Relaxed structures from a DFT study of the etch step (*O)SiF3 + HF(g) + NH3(g) → *OH + NH3(g) + SiF4(g) (HF breaking the last Si-O back bond, with NH3 as the proton's relay; once the site has reacted with 1 HF) on α-quartz SiO2(0001) with 9.7 geminal silanols per nm²

They can include metastable forms and reference structures, such as a clean host or a free molecule. Learned potentials proposed many of the starting structures, and made any amorphous part.

A slab (H28O82Si34), relaxed in r2SCAN+rVV10 with the first 56 atoms held:
144
Lattice="12.8783 0 0 -6.4392 11.153 0 0 0 27.5" pbc="T T F"
O 4.898 0.035 6
H 0.004 0.703 6.009
O 0.299 1.628 6
H 8.283 2.296 6.009
O 8.578 3.221 6
H 3.683 3.89 6.009
O 3.978 4.815 6
H -0.916 5.483 6.009
O -0.621 6.408 6
H 7.363 7.076 6.009
O 7.658 8.001 6
H 2.764 8.669 6.009
O 3.058 9.595 6
H -1.836 10.263 6.009
H 6.634 0.006 6.192
H 2.035 1.599 6.192
H 10.314 3.192 6.192
H 5.714 4.786 6.192
H 1.115 6.379 6.192
H -3.484 7.972 6.192
H 4.794 9.565 6.192
O 7.541 0.274 6.441
O 2.942 1.867 6.441
O -1.658 3.46 6.441
O 6.621 5.053 6.441
O 2.022 6.647 6.441
O -2.578 8.24 6.441
O 5.701 9.833 6.441
Si 4.106 0.968 7.098
Si -0.493 2.562 7.098
Si 7.786 4.155 7.098
Si 3.187 5.748 7.098
Si -1.413 7.341 7.098
Si 6.866 8.935 7.098
Si 2.267 10.528 7.098
O 9.677 0.513 7.697
O 5.077 2.107 7.697
O 0.478 3.7 7.697
O 8.757 5.293 7.697
O 4.157 6.887 7.697
O -0.442 8.48 7.697
O -5.042 10.073 7.697
O -0.869 1.538 8.291
O 7.41 3.131 8.291
O 2.81 4.724 8.291
O -1.789 6.317 8.291
O 6.49 7.911 8.291
O 1.891 9.504 8.291
O -2.709 11.097 8.291
Si 10.744 0.739 8.89
Si 6.144 2.333 8.89
Si 1.545 3.926 8.89
Si -3.054 5.519 8.89
Si 5.225 7.113 8.89
Si 0.625 8.706 8.89
Si -3.974 10.299 8.89
O 6.663 0.916 9.449
O 2.063 2.536 9.54
O 10.308 4.104 9.48
O 5.689 5.69 9.486
O 1.083 7.294 9.519
O -3.502 8.878 9.474
O 4.783 10.472 9.482
O 10.039 1.568 10.078
O 5.47 3.157 10.104
O 0.834 4.759 10.072
O 9.132 6.373 10.094
O 4.521 7.938 10.083
O -0.066 9.553 10.079
O -4.636 11.146 10.099
Si 1.776 1.478 10.737
Si 9.988 3.062 10.672
Si 5.401 4.656 10.694
Si 0.792 6.235 10.707
Si -3.767 7.871 10.706
Si 4.453 9.434 10.675
Si -0.1 11.055 10.663
O 4.883 0.183 11.276
O 0.293 1.714 11.342
O 8.517 3.303 11.286
O 3.938 4.845 11.349
O 2.983 9.665 11.296
O -0.671 6.413 11.372
O 7.707 8.185 11.444
O 7.438 0.122 11.829
O -1.787 3.264 11.831
O 6.523 4.911 11.83
O -2.61 8.106 11.808
O 5.543 9.635 11.843
O 2.859 1.632 11.938
O 1.913 6.428 11.856
Si 7.832 4.198 12.443
Si 2.317 10.591 12.445
Si 4.193 0.927 12.543
Si -0.452 2.618 12.454
Si 3.213 5.724 12.496
Si -1.349 7.373 12.481
Si 6.861 9.023 12.534
O 9.822 0.541 12.933
O 0.534 3.787 12.954
O 8.905 5.295 12.959
O 4.244 6.834 13.035
O -0.24 8.43 12.972
O -5.116 10.248 13.135
O 5.219 1.985 13.194
H -3.43 10.529 13.586
O -0.842 1.717 13.743
O 7.428 3.319 13.72
O 1.916 9.717 13.745
H -5.627 10.83 13.717
O -2.573 10.983 13.706
O 2.782 4.826 13.773
O -1.857 6.584 13.802
O 6.428 8.089 13.776
Si 10.758 0.842 14.226
Si -3.048 5.581 14.25
Si 1.446 4.067 14.266
Si 5.168 7.23 14.299
Si 0.633 8.874 14.259
Si 6.255 2.407 14.379
H -1.187 10.075 14.739
O -2.231 4.343 14.901
O 5.013 10.705 14.886
O 7.111 1.172 14.997
O 1.93 2.707 14.995
O 5.794 5.924 15.046
H 10.252 3.464 15.102
O 1.322 7.685 15.111
H 4.575 9.864 15.118
H 6.714 0.31 15.228
H -0.381 4.867 15.223
H 6.756 5.961 15.178
H 0.93 6.796 15.237
O -0.347 9.82 15.169
H 8.92 1.571 15.264
O 9.88 1.765 15.254
O 0.577 5.051 15.252
O 8.788 6.255 15.32
H 3.294 7.951 15.299
O 4.251 8.13 15.307
H 5.347 4.143 15.434
O 5.505 3.194 15.562
H 1.365 2.32 15.666
H 9.11 6.433 16.207

A slab (F4H31NO82Si35), relaxed in r2SCAN+rVV10 with the first 56 atoms held:
153
Lattice="12.8783 0 0 -6.4392 11.153 0 0 0 27.5" pbc="T T F"
O 4.898 0.035 6
H 0.004 0.703 6.009
O 0.299 1.628 6
H 8.283 2.296 6.009
O 8.578 3.221 6
H 3.683 3.89 6.009
O 3.978 4.815 6
H -0.916 5.483 6.009
O -0.621 6.408 6
H 7.363 7.076 6.009
O 7.658 8.001 6
H 2.764 8.669 6.009
O 3.058 9.595 6
H -1.836 10.263 6.009
H 6.634 0.006 6.192
H 2.035 1.599 6.192
H 10.314 3.192 6.192
H 5.714 4.786 6.192
H 1.115 6.379 6.192
H -3.484 7.972 6.192
H 4.794 9.565 6.192
O 7.541 0.274 6.441
O 2.942 1.867 6.441
O -1.658 3.46 6.441
O 6.621 5.053 6.441
O 2.022 6.647 6.441
O -2.578 8.24 6.441
O 5.701 9.833 6.441
Si 4.106 0.968 7.098
Si -0.493 2.562 7.098
Si 7.786 4.155 7.098
Si 3.187 5.748 7.098
Si -1.413 7.341 7.098
Si 6.866 8.935 7.098
Si 2.267 10.528 7.098
O 9.677 0.513 7.697
O 5.077 2.107 7.697
O 0.478 3.7 7.697
O 8.757 5.293 7.697
O 4.157 6.887 7.697
O -0.442 8.48 7.697
O -5.042 10.073 7.697
O -0.869 1.538 8.291
O 7.41 3.131 8.291
O 2.81 4.724 8.291
O -1.789 6.317 8.291
O 6.49 7.911 8.291
O 1.891 9.504 8.291
O -2.709 11.097 8.291
Si 10.744 0.739 8.89
Si 6.144 2.333 8.89
Si 1.545 3.926 8.89
Si -3.054 5.519 8.89
Si 5.225 7.113 8.89
Si 0.625 8.706 8.89
Si -3.974 10.299 8.89
O 6.626 0.911 9.48
O 2.047 2.516 9.497
O 10.29 4.11 9.513
O 5.715 5.697 9.478
O 1.078 7.282 9.491
O -3.49 8.887 9.484
O 4.796 10.47 9.465
O 10.058 1.573 10.089
O 5.479 3.164 10.102
O 0.86 4.756 10.094
O 9.135 6.385 10.092
O 4.52 7.939 10.082
O -0.064 9.533 10.089
O -4.657 11.134 10.091
Si 1.737 1.474 10.692
Si 10.009 3.06 10.714
Si 5.439 4.664 10.689
Si 0.825 6.247 10.706
Si -3.732 7.878 10.722
Si 4.464 9.439 10.662
Si -0.131 11.028 10.678
O 4.827 0.087 11.281
O 0.263 1.693 11.308
O 3.975 4.861 11.334
O 2.99 9.698 11.263
O 8.55 3.264 11.372
O -0.598 6.435 11.438
O 7.759 8.216 11.487
O -1.738 3.274 11.85
O 6.571 4.911 11.816
O 1.982 6.491 11.807
O -2.549 8.095 11.794
O 5.56 9.64 11.826
O 7.392 0.085 11.86
O 2.83 1.66 11.876
Si 2.31 10.585 12.432
Si 4.127 0.918 12.473
Si -0.43 2.575 12.477
Si 7.847 4.196 12.497
Si 3.269 5.783 12.459
Si -1.326 7.37 12.541
Si 6.866 9.037 12.547
O 9.764 0.576 12.931
O 0.646 3.641 13.015
O 8.933 5.254 13.035
O 4.326 6.873 12.982
O 5.187 1.98 13.058
O -0.282 8.468 13.106
O -5.186 10.355 13.136
H -5.802 11.041 13.451
O -0.825 1.594 13.704
O 2.829 4.9 13.736
O 1.984 9.665 13.719
O -2.705 11.08 13.685
O 7.343 3.329 13.763
O -1.832 6.548 13.828
O 6.451 8.129 13.803
Si 10.741 0.784 14.218
Si 6.141 2.397 14.296
Si 1.585 4.02 14.283
Si -2.976 5.507 14.323
Si 5.234 7.189 14.291
Si 0.763 8.784 14.3
F -3.77 8.705 14.353
Si -3.626 10.24 14.683
O -2.053 4.25 14.796
O 4.94 10.596 14.812
O 6.001 5.917 14.932
O 2.3 2.763 15.002
O 1.483 7.502 14.968
O 6.934 1.214 15.062
H 10.415 3.432 15.141
H 4.502 9.779 15.107
H 6.648 0.284 15.19
H 4.225 3.154 15.17
H 5.57 5.085 15.188
H 1.059 6.633 15.151
H 8.957 1.59 15.293
O 9.921 1.714 15.285
O 5.186 3.242 15.335
H -0.278 4.742 15.251
O 0.679 4.944 15.283
H 3.341 7.782 15.316
H 8.073 6.192 15.393
O 4.292 7.997 15.351
O 0.029 9.747 15.401
F -4.761 10.97 15.49
O 9.009 6.018 15.563
H -0.896 9.583 15.636
H 2.048 2.5 15.933
F -2.582 10.069 15.931
H 4.937 1.947 17.183
H 4.365 0.415 17.354
F 2.013 2.172 17.436
H 2.991 1.819 17.603
N 4.31 1.358 17.725
H 4.636 1.342 18.683

A slab (F4H31NO82Si35), relaxed in r2SCAN+rVV10 with the first 56 atoms held:
153
Lattice="12.8783 0 0 -6.4392 11.153 0 0 0 27.5" pbc="T T F"
O 4.898 0.035 6
H 0.004 0.703 6.009
O 0.299 1.628 6
H 8.283 2.296 6.009
O 8.578 3.221 6
H 3.683 3.89 6.009
O 3.978 4.815 6
H -0.916 5.483 6.009
O -0.621 6.408 6
H 7.363 7.076 6.009
O 7.658 8.001 6
H 2.764 8.669 6.009
O 3.058 9.595 6
H -1.836 10.263 6.009
H 6.634 0.006 6.192
H 2.035 1.599 6.192
H 10.314 3.192 6.192
H 5.714 4.786 6.192
H 1.115 6.379 6.192
H -3.484 7.972 6.192
H 4.794 9.565 6.192
O 7.541 0.274 6.441
O 2.942 1.867 6.441
O -1.658 3.46 6.441
O 6.621 5.053 6.441
O 2.022 6.647 6.441
O -2.578 8.24 6.441
O 5.701 9.833 6.441
Si 4.106 0.968 7.098
Si -0.493 2.562 7.098
Si 7.786 4.155 7.098
Si 3.187 5.748 7.098
Si -1.413 7.341 7.098
Si 6.866 8.935 7.098
Si 2.267 10.528 7.098
O 9.677 0.513 7.697
O 5.077 2.107 7.697
O 0.478 3.7 7.697
O 8.757 5.293 7.697
O 4.157 6.887 7.697
O -0.442 8.48 7.697
O -5.042 10.073 7.697
O -0.869 1.538 8.291
O 7.41 3.131 8.291
O 2.81 4.724 8.291
O -1.789 6.317 8.291
O 6.49 7.911 8.291
O 1.891 9.504 8.291
O -2.709 11.097 8.291
Si 10.744 0.739 8.89
Si 6.144 2.333 8.89
Si 1.545 3.926 8.89
Si -3.054 5.519 8.89
Si 5.225 7.113 8.89
Si 0.625 8.706 8.89
Si -3.974 10.299 8.89
O 4.803 10.467 9.45
O 6.616 0.913 9.496
O 2.048 2.521 9.509
O 10.294 4.108 9.506
O 5.72 5.704 9.492
O 1.076 7.283 9.489
O -3.483 8.889 9.484
O 10.065 1.57 10.095
O 5.474 3.169 10.095
O 0.862 4.762 10.095
O 9.135 6.384 10.091
O 4.498 7.937 10.068
O -0.064 9.534 10.091
O -4.661 11.138 10.083
Si 4.448 9.438 10.642
Si 1.734 1.471 10.699
Si 10.015 3.061 10.708
Si 5.438 4.664 10.696
Si 0.828 6.253 10.709
Si -3.744 7.879 10.718
Si -0.141 11.025 10.69
O 2.968 9.724 11.216
O 4.819 0.071 11.306
O 0.259 1.699 11.308
O 3.975 4.865 11.345
O 8.551 3.259 11.357
O -0.594 6.444 11.447
O 7.734 8.218 11.455
O -1.737 3.284 11.847
O 6.568 4.892 11.831
O 1.992 6.51 11.8
O -2.571 8.088 11.806
O 5.516 9.623 11.825
O 7.376 0.083 11.881
O 2.825 1.647 11.889
Si 2.309 10.58 12.415
Si 4.132 0.929 12.487
Si -0.431 2.582 12.476
Si 7.857 4.183 12.492
Si 3.276 5.802 12.462
Si -1.337 7.373 12.545
Si 6.864 9.073 12.516
O 9.751 0.57 12.941
O 5.199 2.01 13.027
O 0.65 3.644 13.016
O 8.945 5.241 13.026
O 4.347 6.882 12.981
O -5.184 10.39 13.025
O -0.299 8.476 13.117
H -5.772 11.046 13.431
O -0.84 1.614 13.707
O 2.813 4.939 13.742
O 2.008 9.623 13.682
O 7.379 3.295 13.759
O -1.839 6.553 13.836
O 6.475 8.174 13.792
O -2.648 11.132 13.754
Si 10.734 0.793 14.221
Si 6.106 2.457 14.287
Si 1.592 4.023 14.281
Si -2.983 5.51 14.325
Si 5.268 7.223 14.277
Si 0.778 8.775 14.284
F -3.652 8.802 14.507
O -2.054 4.264 14.815
Si -3.469 10.322 14.845
O 4.931 10.623 14.845
O 6.039 5.965 14.935
O 2.342 2.763 14.956
O 1.463 7.491 14.979
H 6.605 0.313 15.143
H 4.21 3.275 15.134
H 10.417 3.438 15.144
H 5.607 5.113 15.142
H 1.046 6.616 15.143
H 4.508 9.783 15.1
O 6.748 1.284 15.202
O 5.173 3.411 15.238
H 8.953 1.638 15.297
O 9.917 1.738 15.284
H -0.279 4.718 15.258
O 0.679 4.918 15.302
H 3.368 7.792 15.308
O 4.312 8.029 15.333
H 8.039 6.18 15.365
O 0.101 9.793 15.377
O 8.978 6.02 15.546
F -4.722 11.005 15.483
H -0.777 9.61 15.734
H 2.242 2.485 15.905
F -2.467 10.246 16.101
H 5.466 1.496 17.005
F 2.536 2.078 17.377
H 3.542 1.811 17.558
N 4.865 1.447 17.825
H 4.897 0.496 18.174
H 5.266 2.054 18.531

A slab (F4H31NO82Si35), relaxed in r2SCAN+rVV10 with the first 56 atoms held:
153
Lattice="12.8783 0 0 -6.4392 11.153 0 0 0 27.5" pbc="T T F"
O 4.898 0.035 6
H 0.004 0.703 6.009
O 0.299 1.628 6
H 8.283 2.296 6.009
O 8.578 3.221 6
H 3.683 3.89 6.009
O 3.978 4.815 6
H -0.916 5.483 6.009
O -0.621 6.408 6
H 7.363 7.076 6.009
O 7.658 8.001 6
H 2.764 8.669 6.009
O 3.058 9.595 6
H -1.836 10.263 6.009
H 6.634 0.006 6.192
H 2.035 1.599 6.192
H 10.314 3.192 6.192
H 5.714 4.786 6.192
H 1.115 6.379 6.192
H -3.484 7.972 6.192
H 4.794 9.565 6.192
O 7.541 0.274 6.441
O 2.942 1.867 6.441
O -1.658 3.46 6.441
O 6.621 5.053 6.441
O 2.022 6.647 6.441
O -2.578 8.24 6.441
O 5.701 9.833 6.441
Si 4.106 0.968 7.098
Si -0.493 2.562 7.098
Si 7.786 4.155 7.098
Si 3.187 5.748 7.098
Si -1.413 7.341 7.098
Si 6.866 8.935 7.098
Si 2.267 10.528 7.098
O 9.677 0.513 7.697
O 5.077 2.107 7.697
O 0.478 3.7 7.697
O 8.757 5.293 7.697
O 4.157 6.887 7.697
O -0.442 8.48 7.697
O -5.042 10.073 7.697
O -0.869 1.538 8.291
O 7.41 3.131 8.291
O 2.81 4.724 8.291
O -1.789 6.317 8.291
O 6.49 7.911 8.291
O 1.891 9.504 8.291
O -2.709 11.097 8.291
Si 10.744 0.739 8.89
Si 6.144 2.333 8.89
Si 1.545 3.926 8.89
Si -3.054 5.519 8.89
Si 5.225 7.113 8.89
Si 0.625 8.706 8.89
Si -3.974 10.299 8.89
O 6.625 0.911 9.482
O 2.047 2.517 9.499
O 10.29 4.11 9.512
O 5.715 5.697 9.478
O 1.079 7.282 9.491
O -3.489 8.887 9.484
O 4.797 10.469 9.464
O 10.058 1.573 10.089
O 5.479 3.164 10.101
O 0.86 4.758 10.094
O 9.135 6.385 10.092
O 4.516 7.938 10.08
O -0.064 9.533 10.089
O -4.657 11.135 10.09
Si 1.737 1.473 10.694
Si 10.01 3.061 10.713
Si 5.439 4.664 10.689
Si 0.826 6.248 10.707
Si -3.734 7.878 10.722
Si 4.46 9.438 10.659
Si -0.132 11.028 10.679
O 4.826 0.085 11.285
O 0.263 1.693 11.309
O 3.975 4.861 11.335
O 2.984 9.701 11.254
O 8.55 3.264 11.371
O -0.597 6.438 11.44
O 7.755 8.217 11.482
O -1.738 3.275 11.848
O 6.572 4.912 11.815
O 1.984 6.492 11.806
O -2.553 8.094 11.796
O 5.551 9.634 11.827
O 7.389 0.085 11.862
O 2.83 1.658 11.879
Si 2.31 10.584 12.428
Si 4.129 0.92 12.476
Si -0.431 2.576 12.476
Si 7.849 4.198 12.495
Si 3.271 5.784 12.46
Si -1.327 7.371 12.543
Si 6.866 9.043 12.543
O 9.765 0.573 12.929
O 0.647 3.642 13.013
O 8.936 5.256 13.032
O 4.329 6.873 12.983
O 5.191 1.985 13.054
O -0.286 8.471 13.109
O -5.188 10.362 13.118
H -5.802 11.04 13.45
O -0.828 1.599 13.706
O 2.828 4.902 13.736
O 1.989 9.659 13.713
O -2.694 11.089 13.697
O 7.347 3.333 13.763
O -1.832 6.549 13.83
O 6.456 8.133 13.801
Si 10.739 0.785 14.218
Si 6.144 2.4 14.294
Si 1.585 4.02 14.281
Si -2.977 5.509 14.323
Si 5.241 7.193 14.289
Si 0.768 8.782 14.298
F -3.75 8.723 14.38
Si -3.594 10.253 14.713
O -2.055 4.252 14.798
O 4.939 10.602 14.816
O 6.008 5.921 14.93
O 2.302 2.762 14.999
O 1.483 7.498 14.965
O 6.937 1.218 15.06
H 10.412 3.433 15.14
H 1.059 6.63 15.148
H 4.503 9.781 15.107
H 6.653 0.287 15.187
H 4.227 3.157 15.167
H 5.576 5.088 15.184
H 8.95 1.592 15.286
O 9.915 1.717 15.281
O 5.188 3.245 15.332
H -0.279 4.738 15.251
O 0.678 4.939 15.284
H 3.347 7.781 15.315
H 8.067 6.189 15.388
O 4.297 7.998 15.35
O 0.045 9.751 15.403
F -4.751 10.976 15.491
O 9.004 6.021 15.558
H -0.873 9.585 15.657
H 2.047 2.498 15.926
F -2.558 10.098 15.962
H 4.945 1.986 17.201
H 4.409 0.45 17.435
F 2.011 2.169 17.442
H 2.988 1.84 17.621
N 4.329 1.406 17.766
H 4.653 1.438 18.724

A slab (F4H31NO82Si35), relaxed in r2SCAN+rVV10 with the first 56 atoms held:
153
Lattice="12.8783 0 0 -6.4392 11.153 0 0 0 27.5" pbc="T T F"
O 4.898 0.035 6
H 0.004 0.703 6.009
O 0.299 1.628 6
H 8.283 2.296 6.009
O 8.578 3.221 6
H 3.683 3.89 6.009
O 3.978 4.815 6
H -0.916 5.483 6.009
O -0.621 6.408 6
H 7.363 7.076 6.009
O 7.658 8.001 6
H 2.764 8.669 6.009
O 3.058 9.595 6
H -1.836 10.263 6.009
H 6.634 0.006 6.192
H 2.035 1.599 6.192
H 10.314 3.192 6.192
H 5.714 4.786 6.192
H 1.115 6.379 6.192
H -3.484 7.972 6.192
H 4.794 9.565 6.192
O 7.541 0.274 6.441
O 2.942 1.867 6.441
O -1.658 3.46 6.441
O 6.621 5.053 6.441
O 2.022 6.647 6.441
O -2.578 8.24 6.441
O 5.701 9.833 6.441
Si 4.106 0.968 7.098
Si -0.493 2.562 7.098
Si 7.786 4.155 7.098
Si 3.187 5.748 7.098
Si -1.413 7.341 7.098
Si 6.866 8.935 7.098
Si 2.267 10.528 7.098
O 9.677 0.513 7.697
O 5.077 2.107 7.697
O 0.478 3.7 7.697
O 8.757 5.293 7.697
O 4.157 6.887 7.697
O -0.442 8.48 7.697
O -5.042 10.073 7.697
O -0.869 1.538 8.291
O 7.41 3.131 8.291
O 2.81 4.724 8.291
O -1.789 6.317 8.291
O 6.49 7.911 8.291
O 1.891 9.504 8.291
O -2.709 11.097 8.291
Si 10.744 0.739 8.89
Si 6.144 2.333 8.89
Si 1.545 3.926 8.89
Si -3.054 5.519 8.89
Si 5.225 7.113 8.89
Si 0.625 8.706 8.89
Si -3.974 10.299 8.89
O 6.619 0.911 9.487
O 2.047 2.52 9.506
O 10.291 4.109 9.509
O 5.717 5.698 9.479
O 1.08 7.284 9.492
O -3.484 8.889 9.485
O 4.798 10.468 9.461
O 10.06 1.573 10.091
O 5.479 3.166 10.1
O 0.859 4.761 10.093
O 9.137 6.385 10.092
O 4.506 7.935 10.074
O -0.065 9.533 10.09
O -4.657 11.137 10.087
Si 1.737 1.472 10.698
Si 10.013 3.062 10.712
Si 5.441 4.665 10.689
Si 0.827 6.251 10.708
Si -3.738 7.879 10.721
Si 4.451 9.435 10.652
Si -0.135 11.026 10.683
O 2.971 9.705 11.237
O 4.826 0.078 11.3
O 0.263 1.694 11.311
O 3.978 4.863 11.337
O 8.553 3.265 11.37
O -0.595 6.446 11.443
O 7.743 8.216 11.467
O -1.734 3.28 11.847
O 6.574 4.912 11.815
O 1.987 6.495 11.808
O -2.564 8.093 11.806
O 5.528 9.62 11.83
O 7.386 0.087 11.867
O 2.83 1.654 11.885
Si 2.311 10.584 12.421
Si 4.137 0.933 12.481
Si -0.43 2.578 12.477
Si 7.854 4.203 12.492
Si 3.276 5.789 12.46
Si -1.33 7.377 12.545
Si 6.865 9.056 12.53
O 9.769 0.568 12.924
O 5.2 2.01 13.036
O 0.652 3.642 13.013
O 8.943 5.262 13.024
O 4.337 6.875 12.982
O -0.291 8.479 13.115
O -5.188 10.373 13.066
H -5.79 11.036 13.443
O -0.833 1.611 13.711
O 2.831 4.908 13.738
O 1.997 9.65 13.703
O -2.661 11.127 13.735
O 7.357 3.343 13.766
O -1.829 6.554 13.836
O 6.472 8.144 13.796
Si 10.736 0.79 14.216
Si 6.148 2.412 14.284
Si 1.589 4.023 14.28
Si -2.978 5.514 14.321
Si 5.256 7.204 14.281
Si 0.777 8.778 14.293
F -3.678 8.787 14.479
O -2.059 4.257 14.801
Si -3.508 10.312 14.804
O 4.938 10.614 14.83
O 6.021 5.932 14.928
O 2.314 2.772 15.002
O 1.484 7.489 14.958
O 6.932 1.225 15.051
H 10.406 3.436 15.134
H 1.059 6.62 15.136
H 4.506 9.786 15.104
H 6.65 0.294 15.177
H 4.23 3.171 15.155
H -0.281 4.738 15.244
H 5.587 5.098 15.172
H 8.939 1.597 15.273
O 9.904 1.724 15.272
O 5.191 3.258 15.323
O 0.677 4.939 15.283
H 3.361 7.784 15.308
O 4.309 8.007 15.343
H 8.057 6.188 15.376
O 0.079 9.755 15.408
F -4.73 11.012 15.487
O 8.996 6.03 15.55
H -0.807 9.559 15.734
H 2.057 2.5 15.926
F -2.498 10.223 16.062
H 4.965 2.155 17.223
F 2.027 2.16 17.442
H 4.543 0.611 17.591
H 3.021 1.908 17.648
N 4.386 1.582 17.834
H 4.694 1.723 18.788

A slab (H28O82Si34), relaxed in r2SCAN+rVV10 with the first 56 atoms held:
144
Lattice="12.8783 0 0 -6.4392 11.153 0 0 0 27.5" pbc="T T F"
O 4.898 0.035 6
H 0.004 0.703 6.009
O 0.299 1.628 6
H 8.283 2.296 6.009
O 8.578 3.221 6
H 3.683 3.89 6.009
O 3.978 4.815 6
H -0.916 5.483 6.009
O -0.621 6.408 6
H 7.363 7.076 6.009
O 7.658 8.001 6
H 2.764 8.669 6.009
O 3.058 9.595 6
H -1.836 10.263 6.009
H 6.634 0.006 6.192
H 2.035 1.599 6.192
H 10.314 3.192 6.192
H 5.714 4.786 6.192
H 1.115 6.379 6.192
H -3.484 7.972 6.192
H 4.794 9.565 6.192
O 7.541 0.274 6.441
O 2.942 1.867 6.441
O -1.658 3.46 6.441
O 6.621 5.053 6.441
O 2.022 6.647 6.441
O -2.578 8.24 6.441
O 5.701 9.833 6.441
Si 4.106 0.968 7.098
Si -0.493 2.562 7.098
Si 7.786 4.155 7.098
Si 3.187 5.748 7.098
Si -1.413 7.341 7.098
Si 6.866 8.935 7.098
Si 2.267 10.528 7.098
O 9.677 0.513 7.697
O 5.077 2.107 7.697
O 0.478 3.7 7.697
O 8.757 5.293 7.697
O 4.157 6.887 7.697
O -0.442 8.48 7.697
O -5.042 10.073 7.697
O -0.869 1.538 8.291
O 7.41 3.131 8.291
O 2.81 4.724 8.291
O -1.789 6.317 8.291
O 6.49 7.911 8.291
O 1.891 9.504 8.291
O -2.709 11.097 8.291
Si 10.744 0.739 8.89
Si 6.144 2.333 8.89
Si 1.545 3.926 8.89
Si -3.054 5.519 8.89
Si 5.225 7.113 8.89
Si 0.625 8.706 8.89
Si -3.974 10.299 8.89
O 6.656 0.913 9.453
O 2.053 2.529 9.533
O 10.294 4.106 9.498
O 5.693 5.692 9.485
O 1.086 7.288 9.5
O -3.496 8.879 9.47
O 4.783 10.472 9.48
O 10.05 1.574 10.085
O 5.476 3.158 10.107
O 0.846 4.759 10.082
O 9.132 6.378 10.091
O 4.515 7.939 10.08
O -0.055 9.544 10.086
O -4.648 11.139 10.095
Si 1.76 1.471 10.725
Si 10.001 3.064 10.698
Si 5.421 4.658 10.696
Si 0.807 6.243 10.701
Si -3.757 7.875 10.706
Si 4.455 9.434 10.675
Si -0.102 11.046 10.661
O 4.863 0.136 11.252
O 0.284 1.702 11.343
O 2.985 9.679 11.297
O 8.542 3.283 11.353
O 3.961 4.846 11.362
O -0.644 6.425 11.386
O 7.721 8.201 11.446
O 7.426 0.123 11.835
O -1.749 3.278 11.834
O 6.553 4.915 11.819
O 1.946 6.458 11.83
O -2.592 8.111 11.796
O 5.546 9.63 11.841
O 2.85 1.62 11.92
Si 2.319 10.605 12.445
Si 4.17 0.886 12.505
Si -0.436 2.606 12.472
Si 7.849 4.218 12.48
Si 3.247 5.771 12.479
Si -1.334 7.387 12.487
Si 6.868 9.031 12.537
O 9.813 0.567 12.934
O 0.606 3.723 12.986
O 8.927 5.296 12.995
O 4.297 6.867 13.003
O -0.234 8.464 12.967
O 5.217 1.944 13.126
O -5.13 10.279 13.13
H -3.464 10.531 13.596
H -5.658 10.823 13.731
O -2.602 10.984 13.702
O -0.837 1.709 13.758
O 7.375 3.359 13.76
O 2.801 4.912 13.781
O -1.831 6.609 13.807
O 6.456 8.112 13.791
O 1.927 9.739 13.754
Si 10.752 0.841 14.235
Si 6.181 2.434 14.328
Si 1.494 4.109 14.281
Si -3.028 5.624 14.298
Si 5.216 7.214 14.297
Si 0.636 8.901 14.259
H -1.201 10.063 14.753
O -2.163 4.364 14.862
O 5.007 10.691 14.867
O 5.958 5.963 14.996
O 6.999 1.269 15.1
O 2.158 2.832 15.056
H 10.304 3.524 15.144
O 1.316 7.703 15.106
H 4.579 9.849 15.112
H -0.385 4.844 15.21
H 5.559 5.095 15.2
O -0.334 9.872 15.156
H 6.638 0.372 15.26
H 8.927 1.595 15.3
O 9.888 1.757 15.277
H 4.303 3.161 15.309
O 5.253 3.349 15.323
O 0.575 5.03 15.263
H 7.977 6.279 15.328
H 0.898 6.835 15.26
H 3.331 7.919 15.301
O 4.287 8.096 15.314
O 8.939 6.315 15.431
H 1.61 2.332 15.664
